Relaxed structures from a DFT study of interstitial H in amorphous InGaZnO4 of low density (4.75 g/cm³)

They can include metastable forms and reference structures, such as a clean host or a free molecule. Learned potentials proposed many of the starting structures, and made any amorphous part.

A periodic cell (Ga24HIn24O96Zn24, charge +1), relaxed in HSE06:
169
Lattice="13.8357 0 0 0 13.8357 0 0 0 13.8357" pbc="T T T"
O 7.098 5.54 0.09
O 8.636 8.644 0.14
O 13.283 10.262 0.241
O 5.355 11.45 0.177
In 2.837 7.353 0.367
Zn 1.382 10.578 0.543
O 11.779 7.928 0.599
O 3.045 9.51 0.603
O 10.26 11.336 0.719
O 0.844 7.466 0.78
Zn 8.675 4.685 0.895
Ga 8.679 10.347 0.959
Zn 5.948 6.398 1.219
O 9.808 6.157 1.304
In 11.544 9.848 1.327
O 8.442 2.939 1.646
Zn 8.054 13.442 1.664
O 13.306 5.383 1.848
O 4.178 6.679 1.818
O 7.61 11.451 1.946
Ga 5.789 11.815 1.914
Zn 11.605 6.261 2.009
Zn 8.718 7.645 1.987
O 6.099 13.618 2.104
O 9.628 9.346 2.468
O 1.241 10.858 2.522
Zn 0.651 6.718 2.613
O 7.069 7.022 2.649
O 3.673 4.002 3.106
O 12.074 10.475 3.239
O 4.611 11.226 3.152
O 8.552 0.532 3.322
Ga 8.241 2.398 3.327
Ga 3.801 5.773 3.397
Ga 2.821 10.984 3.44
Ga 13.793 10.017 3.526
Ga 5.993 0.526 3.741
O 6.401 2.373 3.771
O 0.137 8.198 3.758
O 11.222 6.742 3.864
O 4.233 0.98 4.019
Ga 4.57 2.792 3.978
O 2.167 6.356 4.091
O 3.103 9.376 4.296
In 10.288 10.148 4.3
Ga 6.613 6.946 4.401
O 9.137 3.103 4.812
O 5.094 5.944 4.767
Zn 4.869 9.883 4.792
O 2.35 12.213 4.776
Ga 8.578 13.327 4.844
Zn 9.707 6.972 4.889
Zn 12.651 7.208 4.942
O 6.335 8.656 4.94
O 8.797 11.512 4.916
O 8.089 6.018 5.135
In 1.729 8.299 5.333
O 6.78 13.615 5.268
Zn 3.232 13.825 5.288
O 0.326 10.177 5.386
O 12.526 2.196 5.547
O 9.264 8.782 5.539
O 1.725 1.261 5.578
O 13.347 13.065 5.592
O 10.013 0.185 5.763
Zn 10.516 2.095 5.801
Zn 1.767 5.473 5.776
O 4.059 3.105 5.914
Ga 8.237 4.34 5.867
In 7.551 10.028 5.857
Ga 0.943 11.858 5.85
Ga 13.807 0.975 5.959
O 5.764 11.031 6.129
O 0.351 6.816 6.16
O 11.242 10.719 6.154
H 4.755 2.634 6.4
In 11.409 12.69 6.35
Zn 13.075 3.782 6.453
O 6.643 3.789 6.556
O 11.687 8.011 6.555
Ga 2.368 2.508 6.717
Ga 5.876 12.753 6.69
O 1.168 3.911 6.793
In 5.094 5.125 6.822
Zn 12.76 9.692 6.753
O 11.853 5.063 7.035
O 4.313 13.651 6.95
O 2.581 8.841 7.173
O 3.109 5.723 7.26
O 8.944 4.398 7.574
In 9.999 8.809 7.609
O 1.141 11.716 7.635
O 5.673 6.962 7.72
O 10.725 2.454 7.775
O 0.042 1.082 7.869
In 12.85 6.809 7.854
O 7.961 9.682 7.915
Ga 10.661 4.245 8.206
O 6.99 12.816 8.156
Zn 12.044 1.343 8.27
O 2.957 1.929 8.302
In 3.774 7.616 8.254
O 11.796 13.253 8.309
O 8.994 7.191 8.395
O 13.527 9.03 8.405
Zn 1.482 9.905 8.395
In 7.289 3.658 8.678
O 5.201 3.963 8.74
In 1.841 5.084 8.886
In 7.088 7.914 8.895
In 0.27 13.104 8.899
In 3.655 13.743 8.923
O 10.863 10.098 9.067
Zn 7.875 11.199 9.068
O 13.741 5.467 9.185
O 3.898 11.646 9.274
Ga 3.952 2.903 9.518
Ga 7.74 13.794 9.517
O 7.429 1.761 9.615
O 11.698 7.416 9.558
O 2.51 6.878 9.729
Ga 12.303 9.158 9.842
O 9.089 12.589 9.825
O 10.854 4.751 9.937
O 4.995 8.55 9.861
In 11.094 12.03 9.854
Ga 4.928 10.415 10.085
O 13.215 11.756 10.145
O 1.957 13.397 10.058
In 9.374 6.34 10.25
O 4.597 1.361 10.298
O 7.785 4.91 10.251
O 1.857 9.671 10.298
O 2.745 3.975 10.371
O 6.673 10.718 10.504
In 12.524 5.958 10.85
O 7.734 7.741 10.864
Ga 1.775 7.972 11.016
In 2.363 11.589 11.014
Ga 6.227 1.525 11.128
O 6.782 13.606 11.19
Ga 4.982 7.588 11.563
O 12.446 9.486 11.602
O 5.11 5.777 11.681
O 0.276 7.198 11.811
O 4.253 10.935 11.783
Zn 3.304 5.071 11.862
O 11.342 12.512 11.885
O 10.515 6.406 11.973
In 6.968 4.682 12.108
O 3.229 7.89 12.191
In 13.11 11.367 12.238
In 6.384 11.907 12.245
Zn 7.643 8.992 12.314
O 6.585 2.635 12.47
Zn 10.758 4.436 12.47
O 12.67 4.688 12.502
O 1.273 11.681 12.737
O 9.1 3.779 12.923
O 5.707 8.71 12.858
O 8.149 11.041 12.896
In 9.666 12.527 12.966
Zn 13.235 8.401 13.171
O 2.297 5.38 13.408
Ga 4.415 9.963 13.378
Zn 10.128 7.372 13.535
Zn 8.286 2.138 13.629
O 8.629 0.23 13.789
In 0.269 5.507 13.751

A periodic cell (Ga24HIn24O96Zn24, charge -1), relaxed in r2SCAN:
169
Lattice="13.8357 0 0 0 13.8357 0 0 0 13.8357" pbc="T T T"
O 7.128 5.565 0.086
O 8.642 8.652 0.136
O 5.345 11.476 0.191
O 13.288 10.267 0.261
In 2.878 7.377 0.361
O 11.785 7.924 0.593
Zn 1.396 10.528 0.551
O 3.088 9.545 0.666
O 10.267 11.349 0.704
O 0.877 7.521 0.795
Zn 8.68 4.692 0.919
Ga 8.68 10.359 0.954
Zn 5.943 6.369 1.217
O 9.831 6.159 1.306
In 11.544 9.846 1.342
O 8.441 2.943 1.665
Zn 8.05 13.474 1.681
O 13.338 5.4 1.783
O 4.21 6.752 1.825
O 7.62 11.473 1.946
Ga 5.793 11.829 1.933
Zn 11.652 6.287 1.973
Zn 8.738 7.643 2.003
O 6.1 13.638 2.133
O 9.637 9.353 2.464
O 1.256 10.84 2.523
Zn 0.714 6.668 2.615
O 7.099 6.989 2.633
O 4 4.029 2.858
O 4.63 11.235 3.184
O 8.618 0.536 3.32
O 12.112 10.464 3.253
Ga 8.238 2.4 3.363
Ga 3.845 5.745 3.372
Ga 2.837 10.966 3.449
Ga 13.833 9.968 3.543
Ga 5.937 0.568 3.767
O 6.425 2.374 3.84
O 11.265 6.802 3.822
O 0.193 8.158 3.754
O 4.198 1.048 4.053
Ga 4.56 2.887 4.096
O 2.194 6.304 4.057
O 3.12 9.352 4.305
In 10.325 10.138 4.317
Ga 6.638 6.938 4.395
H 0.059 4.564 4.68
O 9.157 3.104 4.845
O 5.107 5.985 4.751
Zn 4.867 9.853 4.831
O 2.36 12.215 4.768
Ga 8.564 13.317 4.834
Zn 9.762 6.983 4.878
Zn 12.718 7.147 4.924
O 6.368 8.668 4.889
O 8.805 11.503 4.886
O 8.143 6.041 5.112
O 6.759 13.574 5.243
Zn 3.214 0.014 5.298
In 1.815 8.193 5.369
O 0.352 10.16 5.398
O 9.276 8.778 5.535
O 1.732 1.295 5.579
Zn 1.537 5.273 5.646
O 13.386 13.086 5.635
O 12.43 2.104 5.745
O 3.817 3.449 5.725
O 9.948 0.163 5.835
In 7.57 10.027 5.85
Zn 10.423 2.072 5.945
Zn 13.07 3.946 5.93
Ga 8.252 4.375 5.879
Ga 0.961 11.849 5.859
Ga 0.017 1.007 6.058
O 0.362 6.856 6.194
O 11.261 10.729 6.172
O 5.762 10.987 6.162
In 11.432 12.721 6.363
O 11.665 7.99 6.518
O 6.656 3.837 6.553
Ga 2.476 2.587 6.656
In 4.948 5.008 6.747
Zn 12.775 9.656 6.715
Ga 5.87 12.726 6.683
O 4.279 13.552 6.929
O 1.157 3.848 7.025
O 11.877 4.982 7.029
O 3.009 5.815 7.197
O 2.63 8.845 7.206
O 8.977 4.403 7.579
In 10.005 8.804 7.623
O 1.178 11.701 7.648
O 5.657 6.884 7.7
In 12.797 6.773 7.837
O 10.613 2.362 7.935
O 7.965 9.682 7.92
O 0.116 1.078 7.959
O 7.001 12.805 8.147
Zn 12.146 1.464 8.2
O 3.028 1.871 8.231
Ga 10.695 4.19 8.211
O 8.968 7.163 8.335
In 3.76 7.527 8.286
O 11.834 13.294 8.32
O 13.498 9.04 8.4
Zn 1.471 9.876 8.369
In 7.251 3.698 8.639
O 5.161 4.001 8.776
In 1.777 4.999 8.78
In 7.058 7.869 8.854
In 0.249 13.067 8.911
In 3.624 13.732 8.898
O 10.818 10.13 9.087
Zn 7.905 11.195 9.068
O 13.762 5.636 9.262
O 3.889 11.619 9.256
Ga 3.931 2.873 9.487
O 11.605 7.463 9.534
Ga 7.725 13.814 9.505
O 7.398 1.781 9.597
O 5.011 8.549 9.849
Ga 12.282 9.195 9.836
In 11.086 12.074 9.84
O 10.869 4.767 9.934
O 2.612 6.715 9.886
O 9.071 12.606 9.869
Ga 4.956 10.413 10.057
O 13.203 11.665 10.134
O 1.942 13.367 10.083
O 7.783 4.931 10.233
In 9.387 6.355 10.209
O 4.57 1.346 10.324
O 2.671 3.906 10.32
O 1.847 9.61 10.266
O 6.695 10.727 10.501
O 7.753 7.765 10.842
In 12.483 6.02 10.863
Ga 1.802 7.93 11.027
In 2.366 11.532 10.983
Ga 6.21 1.551 11.116
O 6.786 13.629 11.194
Zn 3.25 5.197 11.625
Ga 5.012 7.631 11.568
O 12.402 9.453 11.623
O 5.112 5.823 11.673
O 4.279 10.941 11.771
O 0.28 7.213 11.851
O 11.36 12.544 11.885
O 10.499 6.424 11.976
In 6.959 4.713 12.092
O 3.269 8.039 12.207
In 13.102 11.34 12.239
In 6.368 11.923 12.243
Zn 7.675 9.022 12.282
O 6.597 2.65 12.47
Zn 10.757 4.46 12.501
O 12.653 4.713 12.502
O 1.286 11.611 12.728
O 9.107 3.79 12.938
O 5.755 8.747 12.862
O 8.143 11.04 12.893
In 9.649 12.543 12.939
Zn 13.256 8.415 13.195
O 2.333 5.469 13.272
Ga 4.42 9.969 13.374
Zn 10.118 7.388 13.531
Zn 8.264 2.158 13.638
In 0.305 5.577 13.682
O 8.607 0.247 13.791

A periodic cell (Ga24HIn24O96Zn24, charge -1), relaxed in HSE06:
169
Lattice="13.8357 0 0 0 13.8357 0 0 0 13.8357" pbc="T T T"
O 7.115 5.526 0.083
O 8.647 8.656 0.13
O 13.282 10.277 0.244
O 5.353 11.476 0.173
In 2.864 7.365 0.353
Zn 1.391 10.568 0.546
O 11.786 7.937 0.595
O 3.066 9.537 0.621
O 10.27 11.341 0.717
O 0.876 7.486 0.792
Zn 8.699 4.68 0.892
Ga 8.684 10.354 0.956
Zn 5.947 6.339 1.233
O 9.829 6.161 1.304
In 11.549 9.848 1.337
O 8.456 2.943 1.676
Zn 8.051 13.47 1.693
O 13.331 5.388 1.784
O 4.196 6.732 1.806
O 7.61 11.466 1.929
Ga 5.788 11.832 1.917
Zn 11.639 6.267 1.998
Zn 8.73 7.643 1.989
O 6.099 13.631 2.142
O 9.633 9.356 2.466
O 1.254 10.839 2.527
Zn 0.713 6.661 2.617
O 7.096 6.986 2.637
O 3.99 4.034 2.871
O 4.616 11.214 3.146
O 12.108 10.439 3.243
O 8.608 0.539 3.331
Ga 8.241 2.406 3.369
Ga 3.845 5.75 3.375
Ga 13.831 9.966 3.543
Ga 2.826 10.978 3.461
Ga 5.944 0.576 3.768
O 6.425 2.38 3.833
O 11.267 6.769 3.85
O 0.198 8.159 3.76
O 4.206 1.05 4.053
Ga 4.558 2.887 4.095
O 2.204 6.318 4.067
O 3.115 9.376 4.327
In 10.315 10.155 4.307
Ga 6.647 6.93 4.399
H 0.043 4.619 4.693
O 5.115 5.983 4.75
Zn 4.892 9.854 4.787
O 2.344 12.232 4.762
Ga 8.563 13.319 4.841
O 9.15 3.108 4.855
Zn 9.78 6.993 4.923
Zn 12.726 7.144 4.931
O 6.386 8.662 4.888
O 8.795 11.503 4.88
O 8.154 6.042 5.121
O 6.762 13.588 5.248
Zn 3.206 0.03 5.298
In 1.813 8.207 5.368
O 0.346 10.172 5.389
O 9.291 8.8 5.547
O 1.728 1.31 5.598
O 13.384 13.103 5.638
O 12.44 2.118 5.724
O 3.836 3.441 5.732
Zn 1.543 5.294 5.662
O 9.96 0.155 5.825
In 7.574 10.023 5.849
Zn 10.438 2.069 5.934
Ga 8.259 4.38 5.894
Ga 0.949 11.859 5.852
Zn 13.066 3.955 5.951
Ga 0.012 1.022 6.066
O 11.274 10.752 6.136
O 5.782 11 6.127
O 0.372 6.88 6.211
In 11.442 12.728 6.358
O 11.659 7.991 6.537
O 6.667 3.853 6.573
Ga 2.483 2.6 6.662
Zn 12.764 9.662 6.712
Ga 5.866 12.729 6.675
In 4.958 5.002 6.754
O 4.272 13.536 6.932
O 1.17 3.859 7.034
O 11.875 4.996 7.055
O 3.032 5.799 7.213
O 2.627 8.831 7.208
O 8.977 4.405 7.597
In 10 8.8 7.633
O 1.157 11.702 7.639
O 5.659 6.886 7.718
In 12.805 6.782 7.842
O 10.626 2.376 7.927
O 7.957 9.673 7.914
O 0.091 1.065 7.966
O 6.982 12.811 8.147
Zn 12.118 1.429 8.243
O 3.038 1.87 8.228
Ga 10.696 4.194 8.226
In 3.763 7.524 8.275
O 11.815 13.279 8.315
O 8.976 7.173 8.362
O 13.495 9.056 8.399
Zn 1.476 9.876 8.371
In 7.257 3.695 8.652
O 5.177 3.984 8.779
In 1.781 5.012 8.789
In 7.061 7.868 8.855
In 0.258 13.067 8.908
In 3.63 13.732 8.897
O 10.826 10.129 9.072
Zn 7.878 11.198 9.056
O 13.766 5.636 9.256
O 3.895 11.63 9.274
Ga 3.936 2.869 9.483
O 11.629 7.457 9.538
Ga 7.726 13.811 9.496
O 7.399 1.774 9.595
Ga 12.281 9.191 9.829
In 11.079 12.068 9.839
O 9.075 12.605 9.819
O 2.592 6.745 9.851
O 5.001 8.548 9.852
O 10.866 4.757 9.958
Ga 4.94 10.408 10.07
O 13.187 11.713 10.141
O 1.949 13.361 10.068
In 9.374 6.345 10.222
O 4.575 1.341 10.318
O 2.686 3.916 10.309
O 7.787 4.913 10.256
O 1.845 9.632 10.279
O 6.679 10.731 10.5
O 7.75 7.764 10.829
In 12.502 6.028 10.858
Ga 1.797 7.939 11.014
In 2.368 11.549 10.993
Ga 6.213 1.536 11.112
O 6.795 13.62 11.193
Ga 4.991 7.619 11.558
O 12.409 9.478 11.606
Zn 3.251 5.157 11.667
O 5.106 5.812 11.678
O 0.278 7.231 11.84
O 4.266 10.941 11.775
O 11.339 12.53 11.884
O 10.501 6.422 11.964
In 6.937 4.691 12.096
O 3.254 7.993 12.201
In 13.098 11.353 12.228
In 6.383 11.916 12.235
Zn 7.662 9.002 12.289
Zn 10.761 4.43 12.4
O 6.595 2.637 12.461
O 12.672 4.715 12.477
O 1.27 11.651 12.719
O 5.736 8.742 12.844
O 9.131 3.765 12.934
O 8.155 11.055 12.89
In 9.663 12.541 12.97
Zn 13.249 8.422 13.186
O 2.312 5.443 13.291
Ga 4.42 9.972 13.371
Zn 10.134 7.372 13.535
Zn 8.285 2.151 13.645
In 0.295 5.55 13.696
O 8.634 0.241 13.808

A periodic cell (Ga24HIn24O96Zn24, charge -1), relaxed in r2SCAN:
169
Lattice="13.8357 0 0 0 13.8357 0 0 0 13.8357" pbc="T T T"
O 7.157 5.595 0.066
O 8.671 8.67 0.149
O 5.371 11.487 0.214
In 2.892 7.391 0.348
O 13.306 10.279 0.279
O 11.819 7.925 0.61
Zn 1.415 10.549 0.596
O 3.099 9.549 0.65
O 0.895 7.504 0.82
O 10.295 11.362 0.755
Zn 8.692 4.708 0.92
Ga 8.701 10.372 0.988
Zn 5.964 6.377 1.204
O 9.859 6.164 1.308
In 11.572 9.846 1.371
O 8.431 2.963 1.665
Zn 8.011 13.488 1.708
O 13.365 5.382 1.825
O 4.242 6.813 1.812
Zn 11.674 6.279 1.983
Zn 8.767 7.65 2.012
O 7.621 11.482 1.965
Ga 5.784 11.818 1.976
O 6.066 13.63 2.197
O 9.654 9.358 2.487
Zn 0.744 6.663 2.64
O 7.145 6.945 2.623
O 1.283 10.823 2.569
O 4.144 4.075 2.738
O 4.625 11.175 3.205
O 8.633 0.557 3.321
H 13.751 1.186 3.324
Ga 3.91 5.757 3.331
O 12.143 10.41 3.291
Ga 8.21 2.409 3.359
Ga 0.039 9.954 3.608
Ga 2.831 10.979 3.557
Ga 5.871 0.601 3.812
O 11.292 6.757 3.842
O 0.245 8.136 3.813
O 6.411 2.387 3.856
O 4.147 1.132 4.115
Ga 4.529 2.973 4.096
O 2.221 6.182 4.067
In 10.346 10.155 4.342
Ga 6.675 6.952 4.382
O 3.088 9.34 4.402
O 5.114 6.072 4.749
Ga 13.719 0.981 4.842
O 9.161 3.129 4.821
O 6.428 8.695 4.828
Zn 4.876 9.799 4.826
O 2.364 12.304 4.788
Ga 8.556 13.338 4.832
Zn 9.792 6.987 4.897
Zn 12.742 7.098 4.944
O 8.818 11.524 4.887
O 8.161 6.056 5.138
O 6.748 13.577 5.247
Zn 3.167 0.165 5.421
In 1.829 8.031 5.404
O 0.369 10.218 5.436
O 13.285 13.067 5.437
O 9.302 8.782 5.543
O 3.712 3.708 5.581
Zn 2.144 4.93 5.66
O 9.945 0.189 5.836
O 1.481 1.099 5.795
O 12.502 2.068 5.802
In 7.592 10.04 5.844
Ga 0.921 11.96 5.841
Zn 10.417 2.098 5.907
Ga 8.258 4.379 5.877
O 0.368 6.631 6.154
O 11.225 10.748 6.235
O 5.768 10.96 6.165
In 11.445 12.752 6.355
O 6.672 3.802 6.542
Zn 13.025 3.809 6.479
O 11.72 8.032 6.508
In 4.984 4.985 6.733
Zn 12.8 9.713 6.712
Ga 5.866 12.7 6.674
O 1.05 3.832 7.01
O 4.292 13.533 6.954
O 11.795 5.074 7.057
O 2.579 8.776 7.239
Ga 1.512 2.055 7.341
O 3.049 5.809 7.265
O 8.956 4.414 7.594
In 10.052 8.854 7.621
O 1.125 11.788 7.64
O 5.686 6.884 7.703
In 12.857 6.831 7.832
O 10.704 2.419 7.85
O 7.993 9.695 7.916
Zn 12.26 1.486 8.018
O 3.047 1.797 8.236
O 6.968 12.801 8.165
Ga 10.651 4.219 8.259
O 9.028 7.198 8.349
In 3.807 7.551 8.313
Zn 1.488 9.948 8.337
O 11.974 13.348 8.276
O 13.526 9.065 8.4
O 0.218 1.352 8.474
In 7.25 3.702 8.646
O 5.171 3.996 8.763
In 1.792 5.071 8.799
In 7.101 7.875 8.844
In 3.733 13.68 8.945
In 0.315 13.159 8.981
O 10.86 10.169 9.111
Zn 7.94 11.21 9.062
O 13.743 5.592 9.244
O 3.931 11.563 9.236
Ga 3.935 2.862 9.443
O 11.655 7.48 9.542
Ga 7.751 13.823 9.477
O 7.448 1.792 9.595
Ga 12.313 9.216 9.846
In 11.15 12.138 9.819
O 9.135 12.645 9.754
O 2.632 6.737 9.904
O 5.058 8.55 9.862
O 10.861 4.773 9.979
Ga 5.02 10.415 10.075
O 2.044 13.343 10.127
O 7.793 4.952 10.229
In 9.399 6.387 10.233
O 1.861 9.627 10.246
O 13.243 11.742 10.17
O 4.629 1.361 10.299
O 2.683 3.907 10.281
O 6.756 10.739 10.525
O 7.772 7.782 10.848
In 12.506 6.041 10.873
Ga 1.821 7.963 11.033
In 2.402 11.508 11.016
Ga 6.259 1.556 11.112
O 6.832 13.631 11.184
Zn 3.262 5.195 11.614
Ga 5.043 7.633 11.582
O 12.453 9.476 11.629
O 5.123 5.823 11.671
O 4.33 10.955 11.78
O 0.306 7.231 11.853
O 11.363 12.552 11.895
O 10.526 6.453 11.985
In 6.977 4.717 12.09
O 3.296 8.058 12.2
Zn 7.704 9.039 12.295
In 13.124 11.365 12.261
In 6.411 11.942 12.27
O 6.62 2.655 12.47
Zn 10.768 4.474 12.482
O 12.67 4.739 12.515
O 1.313 11.61 12.755
O 9.125 3.797 12.94
O 5.782 8.753 12.874
O 8.181 11.059 12.92
In 9.687 12.564 12.999
Zn 13.277 8.431 13.202
O 2.345 5.477 13.259
Ga 4.452 9.982 13.391
Zn 10.145 7.403 13.548
Zn 8.278 2.169 13.651
In 0.322 5.577 13.707
O 8.59 0.25 13.816

A periodic cell (Ga24HIn24O96Zn24, charge -1), relaxed in HSE06:
169
Lattice="13.8357 0 0 0 13.8357 0 0 0 13.8357" pbc="T T T"
O 7.143 5.555 0.069
O 8.678 8.676 0.14
O 5.376 11.482 0.201
In 2.874 7.375 0.339
O 13.299 10.287 0.265
O 11.819 7.936 0.614
O 3.074 9.538 0.607
Zn 1.409 10.587 0.593
O 0.892 7.461 0.819
O 10.3 11.354 0.757
Zn 8.717 4.697 0.89
Ga 8.706 10.371 0.983
Zn 5.965 6.35 1.223
O 9.854 6.17 1.311
In 11.576 9.847 1.366
O 8.456 2.962 1.673
Zn 8.015 13.483 1.716
O 13.355 5.365 1.832
O 4.221 6.789 1.794
O 7.613 11.475 1.947
Zn 11.66 6.261 2.011
Zn 8.753 7.656 1.991
Ga 5.781 11.816 1.965
O 6.067 13.619 2.207
O 9.65 9.365 2.485
Zn 0.74 6.651 2.644
O 7.129 6.973 2.628
O 1.283 10.823 2.574
O 4.132 4.075 2.742
O 4.613 11.153 3.173
O 8.626 0.558 3.331
H 13.751 1.212 3.309
Ga 3.907 5.756 3.333
O 12.137 10.382 3.282
Ga 8.222 2.415 3.361
Ga 0.037 9.953 3.608
Ga 2.825 10.984 3.566
Ga 5.888 0.608 3.812
O 6.42 2.392 3.844
O 0.255 8.137 3.816
O 11.293 6.725 3.873
O 4.166 1.133 4.115
Ga 4.54 2.971 4.085
O 2.226 6.176 4.087
In 10.335 10.172 4.33
Ga 6.678 6.95 4.388
O 3.082 9.356 4.425
O 5.122 6.064 4.743
Ga 13.726 1.006 4.835
O 9.159 3.134 4.832
Zn 4.89 9.807 4.805
O 2.359 12.314 4.786
Ga 8.559 13.341 4.84
Zn 9.801 7 4.933
O 6.431 8.685 4.862
O 8.806 11.525 4.878
Zn 12.741 7.127 4.956
O 8.168 6.055 5.137
O 6.756 13.596 5.256
Zn 3.168 0.178 5.421
In 1.833 8.028 5.403
O 0.353 10.237 5.427
O 13.293 13.091 5.427
O 3.749 3.705 5.58
O 9.312 8.805 5.552
Zn 2.179 4.906 5.671
O 9.961 0.184 5.826
O 1.484 1.126 5.789
O 12.508 2.09 5.79
In 7.594 10.043 5.846
Ga 0.915 11.97 5.833
Zn 10.432 2.098 5.901
Ga 8.269 4.386 5.891
O 5.788 10.984 6.138
O 0.363 6.67 6.172
O 11.235 10.776 6.195
In 11.464 12.763 6.34
Zn 13.028 3.822 6.48
O 11.706 8.04 6.533
O 6.69 3.817 6.563
In 4.998 4.976 6.742
Zn 12.787 9.727 6.714
Ga 5.869 12.714 6.674
O 1.055 3.832 7.023
O 4.291 13.531 6.963
O 11.806 5.08 7.092
O 2.583 8.761 7.235
O 3.068 5.786 7.28
Ga 1.502 2.054 7.352
O 8.961 4.416 7.612
In 10.041 8.852 7.631
O 1.109 11.793 7.631
O 5.687 6.882 7.722
In 12.863 6.844 7.839
O 10.717 2.432 7.851
O 7.983 9.689 7.914
Zn 12.244 1.463 8.046
O 3.034 1.789 8.245
O 6.965 12.81 8.165
Ga 10.655 4.222 8.276
In 3.809 7.543 8.303
Zn 1.496 9.945 8.335
O 11.962 13.334 8.267
O 9.03 7.209 8.375
O 13.524 9.084 8.399
O 0.211 1.332 8.471
In 7.259 3.697 8.659
O 5.186 3.969 8.758
In 1.796 5.084 8.809
In 7.1 7.877 8.843
In 3.728 13.678 8.947
In 0.316 13.151 8.981
O 10.866 10.173 9.091
Zn 7.914 11.213 9.06
O 13.752 5.607 9.244
O 3.942 11.577 9.254
Ga 3.937 2.854 9.435
O 11.678 7.482 9.546
Ga 7.754 13.822 9.478
O 7.446 1.786 9.598
O 9.136 12.644 9.729
Ga 12.312 9.222 9.838
In 11.141 12.137 9.816
O 2.616 6.765 9.871
O 5.046 8.548 9.864
O 10.857 4.765 10.004
Ga 5.003 10.407 10.091
O 2.042 13.331 10.116
In 9.38 6.381 10.245
O 13.221 11.776 10.175
O 4.628 1.354 10.292
O 2.698 3.916 10.269
O 7.795 4.933 10.252
O 1.862 9.649 10.257
O 6.738 10.74 10.529
O 7.764 7.78 10.834
In 12.527 6.061 10.872
Ga 1.819 7.973 11.019
In 2.4 11.521 11.031
Ga 6.254 1.543 11.109
O 6.833 13.623 11.186
Ga 5.023 7.619 11.572
O 12.451 9.502 11.615
Zn 3.263 5.152 11.655
O 5.117 5.809 11.677
O 0.305 7.258 11.842
O 4.313 10.951 11.787
O 11.346 12.546 11.892
O 10.524 6.455 11.97
In 6.957 4.694 12.098
O 3.282 8.011 12.195
Zn 7.689 9.022 12.299
In 13.115 11.378 12.254
In 6.42 11.935 12.266
Zn 10.767 4.442 12.357
O 6.615 2.642 12.463
O 12.685 4.747 12.489
O 1.292 11.648 12.749
O 9.146 3.775 12.931
O 5.763 8.747 12.856
O 8.189 11.076 12.917
In 9.699 12.562 13.018
Zn 13.268 8.439 13.193
O 2.319 5.449 13.275
Ga 4.45 9.98 13.39
Zn 10.162 7.387 13.551
Zn 8.3 2.162 13.655
In 0.308 5.543 13.726
O 8.619 0.245 13.829
